Relaxed surfaces of Ni3Ir (Pnma)

Miller indices refer to the conventional cell with roughly a = 4.5 Å, b = 8.3 Å, c = 5.1 Å. A slab's termination, or an adsorbate's site, needn't be the most stable one. Unless it was free, the lattice is the bulk crystal's, which may come from another functional.

A (010) slab with H added as an adsorbate (HIr16Ni48, net moment 37.1 μB), relaxed in RPBE with the first 32 atoms held:
65
Lattice="4.5209 5.1439 0 -4.5209 5.1439 0 0 0 29.0684" pbc="T T F"
Ir -0.37 1.918 5.949
Ni -2.632 3.251 5.924
Ni 1.889 3.251 5.924
Ni -0.372 4.465 5.924
Ir -2.631 5.798 5.949
Ir 1.89 5.798 5.949
Ir -0.37 7.062 5.949
Ni -0.372 9.609 5.924
Ni 1.127 1.94 8.025
Ni -1.126 3.212 7.997
Ni -3.386 4.504 7.997
Ni 1.135 4.504 7.997
Ni -1.134 5.776 8.025
Ni 3.387 5.776 8.025
Ni 1.127 7.084 8.025
Ni -1.126 8.356 7.997
Ni 0.37 0.668 10.12
Ir 0.355 3.217 10.12
Ir -1.905 4.499 10.12
Ir 2.616 4.499 10.12
Ni 0.37 5.812 10.12
Ni -1.89 7.047 10.12
Ni 2.631 7.047 10.12
Ir 0.355 8.36 10.12
Ni 1.122 1.939 12.211
Ni -1.122 3.205 12.239
Ni -3.383 4.511 12.239
Ni 1.138 4.511 12.239
Ni -1.138 5.776 12.211
Ni 3.383 5.776 12.211
Ni 1.122 7.083 12.211
Ni -1.122 8.348 12.239
Ir -0.355 1.925 14.327
Ni -2.63 3.24 14.327
Ni 1.891 3.24 14.329
Ni -0.37 4.473 14.329
Ir -2.616 5.788 14.328
Ir 1.906 5.788 14.328
Ir -0.355 7.07 14.326
Ni -0.37 9.619 14.328
Ni 1.116 1.943 16.443
Ni -1.117 3.207 16.43
Ni -3.374 4.507 16.426
Ni 1.146 4.503 16.428
Ni -1.141 5.771 16.444
Ni 3.377 5.774 16.449
Ni 1.122 7.085 16.443
Ni -1.116 8.353 16.426
Ni 0.365 0.665 18.503
Ni 0.37 5.808 18.496
Ni -1.894 7.052 18.495
Ni 2.619 7.05 18.529
Ir 0.361 8.356 18.535
Ir 0.355 3.207 18.554
Ir -1.902 4.513 18.562
Ir 2.62 4.503 18.569
Ni 1.122 1.92 20.584
Ni -1.135 3.195 20.625
Ni -3.389 4.531 20.618
Ni 1.13 4.501 20.627
Ni -1.117 5.795 20.601
Ni 3.4 5.794 20.59
Ni 1.132 7.065 20.616
Ni -1.125 8.334 20.637
H -0.349 7.056 21.522

A (010) slab with H added as an adsorbate (HIr16Ni48, net moment 37.1 μB), relaxed in RPBE with the first 32 atoms held:
65
Lattice="4.5209 5.1439 0 -4.5209 5.1439 0 0 0 29.0684" pbc="T T F"
Ir -0.37 1.918 5.949
Ni -2.632 3.251 5.924
Ni 1.889 3.251 5.924
Ni -0.372 4.465 5.924
Ir -2.631 5.798 5.949
Ir 1.89 5.798 5.949
Ir -0.37 7.062 5.949
Ni -0.372 9.609 5.924
Ni 1.127 1.94 8.025
Ni -1.126 3.212 7.997
Ni -3.386 4.504 7.997
Ni 1.135 4.504 7.997
Ni -1.134 5.776 8.025
Ni 3.387 5.776 8.025
Ni 1.127 7.084 8.025
Ni -1.126 8.356 7.997
Ni 0.37 0.668 10.12
Ir 0.355 3.217 10.12
Ir -1.905 4.499 10.12
Ir 2.616 4.499 10.12
Ni 0.37 5.812 10.12
Ni -1.89 7.047 10.12
Ni 2.631 7.047 10.12
Ir 0.355 8.36 10.12
Ni 1.122 1.939 12.211
Ni -1.122 3.205 12.239
Ni -3.383 4.511 12.239
Ni 1.138 4.511 12.239
Ni -1.138 5.776 12.211
Ni 3.383 5.776 12.211
Ni 1.122 7.083 12.211
Ni -1.122 8.348 12.239
Ir -0.355 1.927 14.326
Ni -2.629 3.241 14.329
Ni 1.892 3.241 14.329
Ni -0.37 4.475 14.328
Ir -2.615 5.789 14.329
Ir 1.905 5.79 14.327
Ir -0.354 7.07 14.327
Ni -0.369 9.619 14.327
Ni 1.122 1.947 16.444
Ni -1.112 3.208 16.429
Ni -3.373 4.505 16.427
Ni 1.145 4.508 16.426
Ni -1.141 5.774 16.448
Ni 3.377 5.773 16.443
Ni 1.118 7.086 16.446
Ni -1.113 8.354 16.429
Ni 0.37 0.665 18.48
Ni 0.369 5.809 18.507
Ni 2.633 7.049 18.51
Ni -1.895 7.053 18.513
Ir 0.362 3.211 18.558
Ir -1.903 4.505 18.558
Ir 2.621 4.512 18.555
Ir 0.362 8.353 18.558
Ni 1.133 1.91 20.613
Ni -1.143 3.215 20.623
Ni -3.396 4.528 20.649
Ni 1.141 4.518 20.623
Ni -1.088 5.794 20.583
Ni 3.418 5.795 20.614
Ni 1.151 7.067 20.582
Ni -1.148 8.318 20.618
H 0.37 0.675 21.535

A (010) slab with H added as an adsorbate (HIr16Ni48, net moment 36.9 μB), relaxed in RPBE with the first 32 atoms held:
65
Lattice="4.5209 5.1439 0 -4.5209 5.1439 0 0 0 29.0684" pbc="T T F"
Ir -0.37 1.918 5.949
Ni -2.632 3.251 5.924
Ni 1.889 3.251 5.924
Ni -0.372 4.465 5.924
Ir -2.631 5.798 5.949
Ir 1.89 5.798 5.949
Ir -0.37 7.062 5.949
Ni -0.372 9.609 5.924
Ni 1.127 1.94 8.025
Ni -1.126 3.212 7.997
Ni -3.386 4.504 7.997
Ni 1.135 4.504 7.997
Ni -1.134 5.776 8.025
Ni 3.387 5.776 8.025
Ni 1.127 7.084 8.025
Ni -1.126 8.356 7.997
Ni 0.37 0.668 10.12
Ir 0.355 3.217 10.12
Ir -1.905 4.499 10.12
Ir 2.616 4.499 10.12
Ni 0.37 5.812 10.12
Ni -1.89 7.047 10.12
Ni 2.631 7.047 10.12
Ir 0.355 8.36 10.12
Ni 1.122 1.939 12.211
Ni -1.122 3.205 12.239
Ni -3.383 4.511 12.239
Ni 1.138 4.511 12.239
Ni -1.138 5.776 12.211
Ni 3.383 5.776 12.211
Ni 1.122 7.083 12.211
Ni -1.122 8.348 12.239
Ir -0.355 1.927 14.329
Ni -2.63 3.241 14.326
Ni 1.89 3.242 14.33
Ni -0.369 4.476 14.326
Ir -2.616 5.791 14.325
Ir 1.905 5.79 14.329
Ir -0.355 7.072 14.329
Ni -0.371 9.62 14.33
Ni 1.12 1.943 16.448
Ni -1.113 3.207 16.425
Ni -3.383 4.508 16.424
Ni 1.143 4.508 16.431
Ni -1.14 5.778 16.439
Ni 3.377 5.773 16.447
Ni 1.12 7.087 16.447
Ni -1.119 8.355 16.429
Ni 0.37 0.66 18.516
Ir -1.901 4.507 18.512
Ni 0.363 5.81 18.515
Ni -1.891 7.05 18.515
Ni 2.63 7.054 18.517
Ir 0.355 3.205 18.562
Ir 2.616 4.509 18.558
Ir 0.359 8.357 18.558
Ni 1.127 1.939 20.589
Ni -1.148 3.216 20.65
Ni -3.364 4.519 20.646
Ni 1.152 4.519 20.626
Ni -1.137 5.778 20.613
Ni 3.409 5.8 20.585
Ni 1.124 7.043 20.583
Ni -1.124 8.342 20.624
H -1.885 4.536 21.547

A (010) slab with S added as an adsorbate (Ir16Ni48S, net moment 36.6 μB), relaxed in RPBE with the first 32 atoms held:
65
Lattice="4.5209 5.1439 0 -4.5209 5.1439 0 0 0 29.0684" pbc="T T F"
Ir -0.37 1.918 5.949
Ni -2.632 3.251 5.924
Ni 1.889 3.251 5.924
Ni -0.372 4.465 5.924
Ir -2.631 5.798 5.949
Ir 1.89 5.798 5.949
Ir -0.37 7.062 5.949
Ni -0.372 9.609 5.924
Ni 1.127 1.94 8.025
Ni -1.126 3.212 7.997
Ni -3.386 4.504 7.997
Ni 1.135 4.504 7.997
Ni -1.134 5.776 8.025
Ni 3.387 5.776 8.025
Ni 1.127 7.084 8.025
Ni -1.126 8.356 7.997
Ni 0.37 0.668 10.12
Ir 0.355 3.217 10.12
Ir -1.905 4.499 10.12
Ir 2.616 4.499 10.12
Ni 0.37 5.812 10.12
Ni -1.89 7.047 10.12
Ni 2.631 7.047 10.12
Ir 0.355 8.36 10.12
Ni 1.122 1.939 12.211
Ni -1.122 3.205 12.239
Ni -3.383 4.511 12.239
Ni 1.138 4.511 12.239
Ni -1.138 5.776 12.211
Ni 3.383 5.776 12.211
Ni 1.122 7.083 12.211
Ni -1.122 8.348 12.239
Ir -0.353 1.926 14.33
Ni -2.63 3.24 14.328
Ni 1.894 3.24 14.329
Ni -0.368 4.474 14.326
Ir -2.615 5.788 14.327
Ir 1.908 5.789 14.33
Ir -0.354 7.069 14.327
Ni -0.369 9.617 14.332
Ni 1.122 1.938 16.449
Ni -1.123 3.206 16.424
Ni -3.376 4.508 16.43
Ni 1.15 4.505 16.42
Ni -1.132 5.772 16.445
Ni 3.381 5.769 16.447
Ni 1.119 7.086 16.445
Ni -1.118 8.351 16.428
Ni 0.374 0.662 18.514
Ir 0.358 3.211 18.543
Ir -1.899 4.501 18.536
Ni 0.369 5.807 18.522
Ni -1.892 7.041 18.512
Ni 2.63 7.045 18.504
Ir 2.62 4.498 18.556
Ir 0.361 8.353 18.567
Ni 1.102 1.959 20.638
Ni -1.122 3.165 20.612
Ni 1.137 4.522 20.618
Ni -1.073 5.773 20.639
Ni 3.378 5.781 20.589
Ni 1.157 7.045 20.581
Ni -1.121 8.345 20.634
Ni -3.377 4.472 20.688
S -2.591 5.843 22.184

A (010) slab with S added as an adsorbate (Ir16Ni48S, net moment 37 μB), relaxed in RPBE with the first 32 atoms held:
65
Lattice="4.5209 5.1439 0 -4.5209 5.1439 0 0 0 29.0684" pbc="T T F"
Ir -0.37 1.918 5.949
Ni -2.632 3.251 5.924
Ni 1.889 3.251 5.924
Ni -0.372 4.465 5.924
Ir -2.631 5.798 5.949
Ir 1.89 5.798 5.949
Ir -0.37 7.062 5.949
Ni -0.372 9.609 5.924
Ni 1.127 1.94 8.025
Ni -1.126 3.212 7.997
Ni -3.386 4.504 7.997
Ni 1.135 4.504 7.997
Ni -1.134 5.776 8.025
Ni 3.387 5.776 8.025
Ni 1.127 7.084 8.025
Ni -1.126 8.356 7.997
Ni 0.37 0.668 10.12
Ir 0.355 3.217 10.12
Ir -1.905 4.499 10.12
Ir 2.616 4.499 10.12
Ni 0.37 5.812 10.12
Ni -1.89 7.047 10.12
Ni 2.631 7.047 10.12
Ir 0.355 8.36 10.12
Ni 1.122 1.939 12.211
Ni -1.122 3.205 12.239
Ni -3.383 4.511 12.239
Ni 1.138 4.511 12.239
Ni -1.138 5.776 12.211
Ni 3.383 5.776 12.211
Ni 1.122 7.083 12.211
Ni -1.122 8.348 12.239
Ir -0.355 1.927 14.328
Ni -2.629 3.241 14.331
Ni 1.892 3.24 14.329
Ni -0.369 4.475 14.332
Ir -2.615 5.788 14.327
Ir 1.905 5.789 14.33
Ir -0.354 7.069 14.328
Ni -0.368 9.618 14.329
Ni 1.125 1.945 16.447
Ni -1.114 3.207 16.43
Ni -3.375 4.508 16.433
Ni 1.142 4.508 16.428
Ni -1.144 5.775 16.449
Ni 3.377 5.776 16.448
Ni 1.116 7.087 16.448
Ni -1.112 8.355 16.423
Ni 0.369 0.666 18.504
Ir 0.364 3.206 18.549
Ir 2.625 4.508 18.544
Ni 0.366 5.809 18.504
Ni -1.896 7.05 18.519
Ni 2.639 7.044 18.513
Ir -1.903 4.501 18.558
Ir 0.363 8.36 18.561
Ni 1.173 1.955 20.649
Ni -1.136 3.207 20.618
Ni 1.123 4.527 20.614
Ni -1.079 5.792 20.579
Ni 1.138 7.056 20.579
Ni -1.131 8.321 20.617
Ni -3.375 4.489 20.69
Ni 3.342 5.794 20.653
S 0.339 0.688 22.193

A (010) slab with S added as an adsorbate (Ir16Ni48S, net moment 36.9 μB), relaxed in RPBE with the first 32 atoms held:
65
Lattice="4.5209 5.1439 0 -4.5209 5.1439 0 0 0 29.0684" pbc="T T F"
Ir -0.37 1.918 5.949
Ni -2.632 3.251 5.924
Ni 1.889 3.251 5.924
Ni -0.372 4.465 5.924
Ir -2.631 5.798 5.949
Ir 1.89 5.798 5.949
Ir -0.37 7.062 5.949
Ni -0.372 9.609 5.924
Ni 1.127 1.94 8.025
Ni -1.126 3.212 7.997
Ni -3.386 4.504 7.997
Ni 1.135 4.504 7.997
Ni -1.134 5.776 8.025
Ni 3.387 5.776 8.025
Ni 1.127 7.084 8.025
Ni -1.126 8.356 7.997
Ni 0.37 0.668 10.12
Ir 0.355 3.217 10.12
Ir -1.905 4.499 10.12
Ir 2.616 4.499 10.12
Ni 0.37 5.812 10.12
Ni -1.89 7.047 10.12
Ni 2.631 7.047 10.12
Ir 0.355 8.36 10.12
Ni 1.122 1.939 12.211
Ni -1.122 3.205 12.239
Ni -3.383 4.511 12.239
Ni 1.138 4.511 12.239
Ni -1.138 5.776 12.211
Ni 3.383 5.776 12.211
Ni 1.122 7.083 12.211
Ni -1.122 8.348 12.239
Ir -0.355 1.927 14.33
Ni -2.63 3.241 14.326
Ni 1.892 3.242 14.333
Ni -0.369 4.475 14.325
Ir -2.616 5.791 14.325
Ir 1.907 5.79 14.329
Ir -0.354 7.07 14.328
Ni -0.371 9.619 14.33
Ni -1.11 3.202 16.424
Ni -3.387 4.509 16.422
Ni 1.145 4.509 16.431
Ni -1.136 5.781 16.44
Ni 3.377 5.769 16.45
Ni 1.124 7.088 16.446
Ni -1.119 8.353 16.431
Ni 1.122 1.939 16.45
Ni 0.372 0.656 18.521
Ir -1.902 4.502 18.499
Ni 0.36 5.809 18.519
Ni -1.89 7.043 18.519
Ni 2.627 7.056 18.525
Ir 0.351 3.205 18.558
Ir 2.615 4.504 18.559
Ir 0.362 8.357 18.557
Ni 1.132 1.933 20.581
Ni 1.16 4.513 20.623
Ni -1.104 5.811 20.637
Ni 3.397 5.784 20.588
Ni 1.138 7.037 20.581
Ni -1.138 8.345 20.625
Ni -1.127 3.174 20.682
Ni -3.402 4.518 20.681
S -1.862 4.532 22.212
